Relaxed surfaces of GeNi3Ga2 (P6/mmm)

Miller indices refer to the conventional cell with roughly a = 4.9 Å, c = 4.0 Å. A slab's termination, or an adsorbate's site, needn't be the most stable one. Unless it was free, the lattice is the bulk crystal's, which may come from another functional.

A (0001) slab (6 Ga, 3 Ge and 9 Ni atoms), relaxed in r2SCAN with the first 10 atoms held:
18
Lattice="4.8724 0 0 -2.4362 4.2196 0 0 0 24.0979" pbc="T T F"
Ge 0 0 5.543
Ni 2.436 0 5.832
Ni -1.218 2.11 5.832
Ni 1.218 2.11 5.832
Ga 2.436 1.407 7.766
Ga 0 2.813 7.766
Ge 0 0 9.787
Ni 2.436 0 9.787
Ni -1.218 2.11 9.787
Ni 1.218 2.11 9.787
Ga 2.436 1.407 11.823
Ga 0 2.813 11.823
Ni 2.436 0 13.828
Ni -1.218 2.11 13.828
Ni 1.218 2.11 13.828
Ge 0 0 13.909
Ga 2.436 1.407 15.912
Ga 0 2.813 15.912

A (0001) slab with H added as an adsorbate (18 Ga, 9 Ge, 1 H and 27 Ni atoms), relaxed in r2SCAN with the first 24 atoms held:
55
Lattice="0 8.4392 0 -7.3086 4.2196 0 0 0 24.0979" pbc="T T F"
Ga -2.436 1.407 5.697
Ga -4.872 2.813 5.697
Ga 0 2.813 5.697
Ga -4.872 5.626 5.697
Ga 0 5.626 5.697
Ga -2.436 7.033 5.697
Ge 0 0 7.7
Ge -2.436 4.22 7.7
Ge -4.872 8.439 7.7
Ni -3.654 2.11 7.782
Ni -1.218 2.11 7.782
Ni -4.872 4.22 7.782
Ni 0 4.22 7.782
Ni -6.09 6.329 7.782
Ni -3.654 6.329 7.782
Ni -1.218 6.329 7.782
Ni -2.436 8.439 7.782
Ni -6.09 10.549 7.782
Ga -2.436 1.407 9.787
Ga -4.872 2.813 9.787
Ga 0 2.813 9.787
Ga -4.872 5.626 9.787
Ga 0 5.626 9.787
Ga -2.436 7.033 9.787
Ni -3.656 2.113 11.82
Ni -1.215 2.11 11.82
Ni -4.872 4.22 11.821
Ge -2.433 4.218 11.822
Ni -6.09 6.329 11.821
Ni -3.655 6.329 11.821
Ni -1.221 6.329 11.82
Ni -7.307 8.437 11.82
Ge -4.872 8.443 11.822
Ni -2.438 8.437 11.82
Ge -0.003 8.437 11.822
Ni -6.089 10.552 11.82
Ga -2.436 1.407 13.823
Ga -4.872 2.833 13.837
Ga -4.872 5.626 13.845
Ga 0 5.626 13.823
Ga -7.291 7.022 13.837
Ga -2.454 7.022 13.837
Ni -3.646 2.123 15.759
Ni -1.21 2.096 15.759
Ni -4.872 4.215 15.833
Ni -6.094 6.332 15.833
Ni -3.65 6.332 15.833
Ni -1.226 6.316 15.759
Ni -7.293 8.439 15.759
Ni -2.452 8.439 15.759
Ni -6.098 10.563 15.759
Ge -2.399 4.198 16.06
Ge -0.037 8.418 16.06
Ge -4.872 8.482 16.06
H -4.872 5.626 16.719

A (0001) slab with H added as an adsorbate (18 Ga, 9 Ge, 1 H and 27 Ni atoms), relaxed in r2SCAN with the first 30 atoms held:
55
Lattice="0 8.4392 0 -7.3086 4.2196 0 0 0 24.0979" pbc="T T F"
Ge 0 0 5.543
Ge -2.436 4.22 5.543
Ge -4.872 8.439 5.543
Ni -3.654 2.11 5.832
Ni -1.218 2.11 5.832
Ni -4.872 4.22 5.832
Ni 0 4.22 5.832
Ni -6.09 6.329 5.832
Ni -3.654 6.329 5.832
Ni -1.218 6.329 5.832
Ni -2.436 8.439 5.832
Ni -6.09 10.549 5.832
Ga -2.436 1.407 7.766
Ga -4.872 2.813 7.766
Ga 0 2.813 7.766
Ga -4.872 5.626 7.766
Ga 0 5.626 7.766
Ga -2.436 7.033 7.766
Ge 0 0 9.787
Ni -3.654 2.11 9.787
Ni -1.218 2.11 9.787
Ni -4.872 4.22 9.787
Ge -2.436 4.22 9.787
Ni 0 4.22 9.787
Ni -6.09 6.329 9.787
Ni -3.654 6.329 9.787
Ni -1.218 6.329 9.787
Ge -4.872 8.439 9.787
Ni -2.436 8.439 9.787
Ni -6.09 10.549 9.787
Ga -2.437 1.415 11.826
Ga 0 2.796 11.81
Ga -4.872 5.634 11.826
Ga 0 5.643 11.81
Ga -2.437 7.025 11.826
Ga -4.872 11.244 11.826
Ge 0 0 13.84
Ni -3.654 2.11 13.827
Ni -1.219 2.134 13.835
Ni -4.884 4.22 13.806
Ni 0 4.22 13.764
Ni -3.654 6.329 13.827
Ni -1.219 6.306 13.835
Ni -6.09 6.353 13.835
Ni -2.424 8.439 13.806
Ni -6.09 10.525 13.835
Ge -2.433 4.22 13.918
Ge -4.875 8.439 13.918
Ga 0 2.616 15.93
Ga -4.857 2.835 15.906
Ga -4.857 5.604 15.906
Ga 0 5.823 15.93
Ga -2.452 7.055 15.906
Ga -2.452 9.824 15.906
H 0 4.22 16.68

A (0001) slab with H added as an adsorbate (18 Ga, 9 Ge, 1 H and 27 Ni atoms), relaxed in r2SCAN with the first 30 atoms held:
55
Lattice="0 8.4392 0 -7.3086 4.2196 0 0 0 24.0979" pbc="T T F"
Ge 0 0 5.543
Ge -2.436 4.22 5.543
Ge -4.872 8.439 5.543
Ni -3.654 2.11 5.832
Ni -1.218 2.11 5.832
Ni -4.872 4.22 5.832
Ni 0 4.22 5.832
Ni -6.09 6.329 5.832
Ni -3.654 6.329 5.832
Ni -1.218 6.329 5.832
Ni -2.436 8.439 5.832
Ni -6.09 10.549 5.832
Ga -2.436 1.407 7.766
Ga -4.872 2.813 7.766
Ga 0 2.813 7.766
Ga -4.872 5.626 7.766
Ga 0 5.626 7.766
Ga -2.436 7.033 7.766
Ge 0 0 9.787
Ni -3.654 2.11 9.787
Ni -1.218 2.11 9.787
Ni -4.872 4.22 9.787
Ge -2.436 4.22 9.787
Ni 0 4.22 9.787
Ni -6.09 6.329 9.787
Ni -3.654 6.329 9.787
Ni -1.218 6.329 9.787
Ge -4.872 8.439 9.787
Ni -2.436 8.439 9.787
Ni -6.09 10.549 9.787
Ga -4.877 2.818 11.808
Ga -4.868 5.621 11.808
Ga -0.002 5.632 11.808
Ga -2.434 7.027 11.808
Ga -2.401 1.427 11.853
Ga -0.035 2.793 11.853
Ni -3.663 2.118 13.779
Ni -4.872 4.22 13.806
Ni -0.003 4.231 13.779
Ni -6.082 6.321 13.779
Ni -3.648 6.318 13.796
Ni -1.218 6.329 13.806
Ge -4.872 8.439 13.832
Ni -2.433 8.427 13.779
Ni -6.097 10.56 13.796
Ge -0.001 0.002 13.897
Ge -2.435 4.217 13.897
Ni -1.218 2.11 14.117
H -1.218 2.11 15.815
Ga -4.814 5.598 15.903
Ga -2.441 6.968 15.903
Ga -6.895 7.271 15.918
Ga -2.85 9.607 15.918
Ga -7.304 9.911 15.903
Ga -4.931 11.28 15.903

A (0001) slab with Cl added as an adsorbate (1 Cl, 18 Ga, 9 Ge and 27 Ni atoms), relaxed in r2SCAN with the first 30 atoms held:
55
Lattice="0 8.4392 0 -7.3086 4.2196 0 0 0 24.0979" pbc="T T F"
Ge 0 0 5.543
Ge -2.436 4.22 5.543
Ge -4.872 8.439 5.543
Ni -3.654 2.11 5.832
Ni -1.218 2.11 5.832
Ni -4.872 4.22 5.832
Ni 0 4.22 5.832
Ni -6.09 6.329 5.832
Ni -3.654 6.329 5.832
Ni -1.218 6.329 5.832
Ni -2.436 8.439 5.832
Ni -6.09 10.549 5.832
Ga -2.436 1.407 7.766
Ga -4.872 2.813 7.766
Ga 0 2.813 7.766
Ga -4.872 5.626 7.766
Ga 0 5.626 7.766
Ga -2.436 7.033 7.766
Ge 0 0 9.787
Ni -3.654 2.11 9.787
Ni -1.218 2.11 9.787
Ni -4.872 4.22 9.787
Ge -2.436 4.22 9.787
Ni 0 4.22 9.787
Ni -6.09 6.329 9.787
Ni -3.654 6.329 9.787
Ni -1.218 6.329 9.787
Ge -4.872 8.439 9.787
Ni -2.436 8.439 9.787
Ni -6.09 10.549 9.787
Ga -2.416 1.406 11.817
Ga -4.883 2.83 11.817
Ga -0.003 2.815 11.826
Ga -4.869 5.624 11.826
Ga -2.457 7.033 11.817
Ga -7.298 9.828 11.817
Ni -3.654 2.111 13.765
Ni -1.2 2.093 13.848
Ni -4.896 4.227 13.848
Ge -2.436 4.22 13.778
Ni -6.09 6.33 13.83
Ni -3.673 6.349 13.847
Ni -1.219 6.327 13.765
Ni -7.282 8.432 13.847
Ni -2.435 8.439 13.804
Ni -6.091 10.55 13.804
Ge -7.305 4.225 13.931
Ge -4.875 8.435 13.931
Ga -0.017 5.717 15.896
Ga -2.349 7.063 15.896
Ga -2.523 9.816 15.896
Ga -4.855 11.163 15.896
Ga -0.402 3.048 15.96
Ga -4.468 5.395 15.96
Cl -6.088 6.334 17.444

A (0001) slab with Cl added as an adsorbate (1 Cl, 18 Ga, 9 Ge and 27 Ni atoms), relaxed in r2SCAN with the first 30 atoms held:
55
Lattice="0 8.4392 0 -7.3086 4.2196 0 0 0 24.0979" pbc="T T F"
Ge 0 0 5.543
Ge -2.436 4.22 5.543
Ge -4.872 8.439 5.543
Ni -3.654 2.11 5.832
Ni -1.218 2.11 5.832
Ni -4.872 4.22 5.832
Ni 0 4.22 5.832
Ni -6.09 6.329 5.832
Ni -3.654 6.329 5.832
Ni -1.218 6.329 5.832
Ni -2.436 8.439 5.832
Ni -6.09 10.549 5.832
Ga -2.436 1.407 7.766
Ga -4.872 2.813 7.766
Ga 0 2.813 7.766
Ga -4.872 5.626 7.766
Ga 0 5.626 7.766
Ga -2.436 7.033 7.766
Ge 0 0 9.787
Ni -3.654 2.11 9.787
Ni -1.218 2.11 9.787
Ni -4.872 4.22 9.787
Ge -2.436 4.22 9.787
Ni 0 4.22 9.787
Ni -6.09 6.329 9.787
Ni -3.654 6.329 9.787
Ni -1.218 6.329 9.787
Ge -4.872 8.439 9.787
Ni -2.436 8.439 9.787
Ni -6.09 10.549 9.787
Ga -2.386 1.436 11.83
Ga -4.872 2.812 11.786
Ga 0 5.569 11.83
Ga -4.922 5.655 11.83
Ga -2.435 7.033 11.786
Ga -0.001 2.814 11.886
Ni -4.861 4.206 13.769
Ni -3.636 6.326 13.769
Ni -1.224 6.344 13.771
Ni -2.446 8.426 13.77
Ni -3.671 10.546 13.77
Ni -6.084 10.564 13.77
Ge 0 0.001 13.888
Ge -2.434 4.218 13.893
Ge -4.873 8.438 13.889
Ni -1.235 2.1 13.968
Ni 0 4.24 13.967
Ni -6.073 6.32 13.965
Ga -4.87 2.816 15.916
Ga -4.626 5.485 15.862
Ga 0 5.925 15.863
Ga -7.302 7.025 15.88
Ga -2.438 7.032 15.917
Ga -2.689 9.7 15.863
Cl -0.03 2.863 18.04

A (0001) slab (18 Ga, 9 Ge and 27 Ni atoms), relaxed in r2SCAN with the first 30 atoms held:
54
Lattice="0 8.4392 0 -7.3086 4.2196 0 0 0 24.0979" pbc="T T F"
Ge 0 0 5.543
Ge -2.436 4.22 5.543
Ge -4.872 8.439 5.543
Ni -3.654 2.11 5.832
Ni -1.218 2.11 5.832
Ni -4.872 4.22 5.832
Ni 0 4.22 5.832
Ni -6.09 6.329 5.832
Ni -3.654 6.329 5.832
Ni -1.218 6.329 5.832
Ni -2.436 8.439 5.832
Ni -6.09 10.549 5.832
Ga -2.436 1.407 7.766
Ga -4.872 2.813 7.766
Ga 0 2.813 7.766
Ga -4.872 5.626 7.766
Ga 0 5.626 7.766
Ga -2.436 7.033 7.766
Ge 0 0 9.787
Ni -3.654 2.11 9.787
Ni -1.218 2.11 9.787
Ni -4.872 4.22 9.787
Ge -2.436 4.22 9.787
Ni 0 4.22 9.787
Ni -6.09 6.329 9.787
Ni -3.654 6.329 9.787
Ni -1.218 6.329 9.787
Ge -4.872 8.439 9.787
Ni -2.436 8.439 9.787
Ni -6.09 10.549 9.787
Ga -2.436 1.408 11.821
Ga -4.871 2.814 11.821
Ga -4.872 5.629 11.822
Ga -7.306 7.034 11.822
Ga -2.434 7.035 11.821
Ga -7.308 9.849 11.821
Ni -3.652 2.114 13.824
Ni -1.217 2.113 13.819
Ni -4.87 4.223 13.819
Ni -6.088 6.334 13.828
Ni -3.651 6.334 13.819
Ni -1.216 6.333 13.824
Ni -7.306 8.444 13.819
Ni -2.434 8.443 13.821
Ni -6.088 10.553 13.821
Ge -7.305 4.226 13.904
Ge -2.434 4.224 13.905
Ge -4.871 8.442 13.904
Ga -2.432 1.41 15.902
Ga -4.871 2.819 15.902
Ga -0.01 2.825 15.902
Ga -4.857 5.624 15.902
Ga -2.435 7.038 15.902
Ga -7.304 9.849 15.902
